Relaxed surfaces of Mo3Si4 (I4/mmm)

Miller indices refer to the conventional cell with roughly a = 3.2 Å, c = 19.1 Å. A slab's termination, or an adsorbate's site, needn't be the most stable one. Unless it was free, the lattice is the bulk crystal's, which may come from another functional.

A (001) slab with S added as an adsorbate (Mo12SSi16), relaxed in RPBE with the first 16 atoms held:
29
Lattice="6.4228 0 0 0 6.4228 0 0 0 22.7534" pbc="T T F"
Si 0 0 6.178
Si 3.211 0 6.178
Si 0 3.211 6.178
Si 3.211 3.211 6.178
Mo 1.606 1.606 7.241
Mo 4.817 1.606 7.241
Mo 1.606 4.817 7.241
Mo 4.817 4.817 7.241
Mo 0 0 8.964
Mo 3.211 0 8.964
Mo 0 3.211 8.964
Mo 3.211 3.211 8.964
Si 1.606 1.606 10.195
Si 4.817 1.606 10.195
Si 1.606 4.817 10.195
Si 4.817 4.817 10.195
Si 3.23 3.23 11.587
Si 6.404 3.23 11.587
Si 3.23 6.404 11.587
Si 6.404 6.404 11.587
Mo 1.606 1.606 12.8
Mo 4.817 4.817 12.831
Mo 4.817 1.606 12.962
Mo 1.606 4.817 12.962
Si 0.061 0.061 14.174
Si 3.15 0.061 14.174
Si 0.061 3.15 14.174
Si 3.15 3.15 14.174
S 1.606 1.606 15.358
